Relaxed point defects in SrY2O4 (Pnma)

Each is one defect in a periodic cell, named by the atoms that it adds and removes. Nearby atoms may have rearranged, and its site needn't be the most stable one. Unless it was free, the lattice is the bulk crystal's, which may come from another functional.

One Sr vacancy (O96Sr23Y48, charge -2), loosely relaxed in r2SCAN+rVV10:
167
Lattice="-10.0141 -10.2106 0 10.0141 -10.2106 0 -10.0141 0 11.8798" pbc="T T T"
O 1.19 -17.785 0.167
O 1.264 -14.468 0.216
O -8.827 -11.147 0.168
O 1.268 -11.066 0.224
O 1.268 -7.653 0.224
O 1.264 -4.251 0.216
O -5.749 -14.452 0.929
O 4.265 -14.477 0.929
O -5.69 -11.148 0.891
O 4.249 -11.065 0.927
O 4.249 -7.653 0.927
O -5.687 -7.568 0.891
Y -0.76 -17.885 1.328
Y -4.228 -16.162 1.323
Y -0.755 -14.478 1.32
Y -4.201 -12.764 1.312
Y 5.785 -12.767 1.323
Y -0.789 -11.058 1.314
Y 5.789 -9.359 1.333
Y -0.789 -7.661 1.314
Y -4.2 -5.954 1.312
Y -0.755 -4.242 1.319
Y -0.762 -0.836 1.328
Y -4.44 -9.359 1.393
Sr 2.475 -12.833 1.784
Sr -7.538 -12.502 1.802
Sr 2.472 -9.359 1.781
Sr -7.537 -6.217 1.802
Sr 2.475 -5.885 1.784
O -2.907 -17.853 2.073
O -2.872 -14.48 2.103
O -2.89 -11.05 2.077
O 7.106 -11.077 2.073
O -2.89 -7.669 2.078
O -2.872 -4.239 2.103
O -0.149 -16.18 2.583
O -0.143 -12.762 2.57
O -0.137 -9.36 2.565
O -0.143 -5.958 2.57
O -0.153 -2.543 2.584
O -10.396 -9.361 2.669
O -5.149 -16.159 3.376
O -5.115 -12.748 3.391
O 4.857 -9.359 3.37
O -5.114 -5.971 3.391
O -5.149 -2.56 3.376
O -4.983 -9.359 3.52
O -7.9 -14.481 3.883
O 2.114 -14.449 3.883
O 2.116 -11.06 3.857
O 2.116 -7.659 3.857
O -7.899 -11.138 4.019
O -7.899 -7.582 4.019
Sr -2.532 -9.359 4.137
Sr -2.532 -16.168 4.157
Sr -2.537 -12.754 4.161
Sr -12.513 -9.36 4.153
Sr -2.536 -5.965 4.161
Sr -2.532 -2.551 4.157
Y -9.184 -9.36 4.498
Y -5.781 -17.864 4.622
Y -5.78 -14.451 4.622
Y -9.253 -12.78 4.636
Y 0.772 -12.755 4.622
Y -5.771 -11.053 4.644
Y 4.233 -11.066 4.622
Y 0.774 -9.359 4.614
Y -5.771 -7.666 4.644
Y 0.772 -5.964 4.622
Y -9.252 -5.939 4.636
Y -5.78 -4.268 4.623
O -0.772 -14.437 5.026
O -10.786 -11.094 5.028
O -0.748 -11.059 5.021
O -0.748 -7.66 5.021
O -10.786 -7.626 5.028
O -0.772 -4.283 5.027
O -3.755 -17.869 5.715
O -3.74 -14.469 5.727
O -13.769 -11.061 5.715
O -3.74 -4.25 5.727
O -3.718 -11.079 5.755
O -3.717 -7.64 5.756
O -6.289 -16.17 6.169
O -6.263 -12.778 6.196
O -6.262 -9.359 6.2
O 3.724 -9.359 6.166
O -6.263 -5.941 6.196
O -6.289 -2.549 6.169
O -9.276 -9.36 6.818
O -9.28 -16.169 6.877
O -9.279 -12.779 6.883
O 0.734 -12.761 6.877
O 0.736 -9.36 6.854
O -9.279 -5.94 6.882
Y -10.8 -7.665 7.25
Y -4.255 -16.171 7.262
Y -10.818 -14.462 7.275
Y -0.804 -14.468 7.274
Y -4.245 -12.764 7.275
Y -10.8 -11.054 7.25
Y -0.795 -11.055 7.281
Y -14.266 -9.359 7.254
Y -4.239 -9.359 7.268
Y -0.795 -7.664 7.282
Y -4.245 -5.955 7.276
Y -4.255 -2.547 7.262
Sr -7.508 -17.876 7.739
Sr -7.497 -14.468 7.722
Sr -7.503 -11.058 7.694
Sr 2.506 -11.053 7.739
Sr -7.503 -7.661 7.694
Sr -7.497 -4.251 7.722
O -12.152 -12.754 8.029
O -12.147 -9.359 8.025
O -2.132 -9.359 8.047
O -12.153 -5.965 8.028
O -2.127 -12.763 8.058
O -2.127 -5.955 8.058
O -4.879 -17.874 8.513
O -4.884 -14.471 8.518
O -14.893 -11.056 8.513
O -4.875 -11.06 8.524
O -4.875 -7.658 8.524
O -4.884 -4.247 8.518
O -9.879 -17.899 9.31
O -9.907 -14.448 9.31
O -9.878 -11.058 9.303
O 0.135 -11.03 9.309
O -9.878 -7.66 9.303
O -9.908 -4.271 9.309
O -7.144 -16.165 9.773
O -7.144 -12.764 9.786
O -17.144 -9.359 9.769
O -7.133 -9.359 9.782
O -7.144 -5.954 9.786
O -7.145 -2.553 9.773
Sr -12.514 -14.463 10.108
Sr -12.514 -11.051 10.109
Sr -2.478 -11.055 10.12
Sr -12.514 -7.668 10.109
Sr -2.477 -7.665 10.12
Sr -12.515 -4.257 10.107
Y -9.272 -16.174 10.552
Y -5.814 -14.474 10.567
Y -9.26 -12.763 10.566
Y -15.817 -11.056 10.566
Y -5.806 -11.067 10.555
Y -9.249 -9.359 10.559
Y -15.817 -7.663 10.566
Y -5.806 -7.652 10.555
Y -9.26 -5.955 10.565
Y -5.814 -4.244 10.567
Y -9.273 -2.546 10.552
Y -9.189 -19.571 10.672
O -14.269 -12.781 10.929
O -14.269 -5.937 10.928
O -4.283 -12.763 10.953
O -14.301 -9.359 10.97
O -4.273 -9.359 10.963
O -4.282 -5.955 10.953
O -11.258 -9.36 11.629
O -11.323 -16.15 11.654
O -11.3 -12.761 11.659
O -1.278 -9.36 11.672
O -11.3 -5.959 11.659
O -11.324 -2.571 11.653
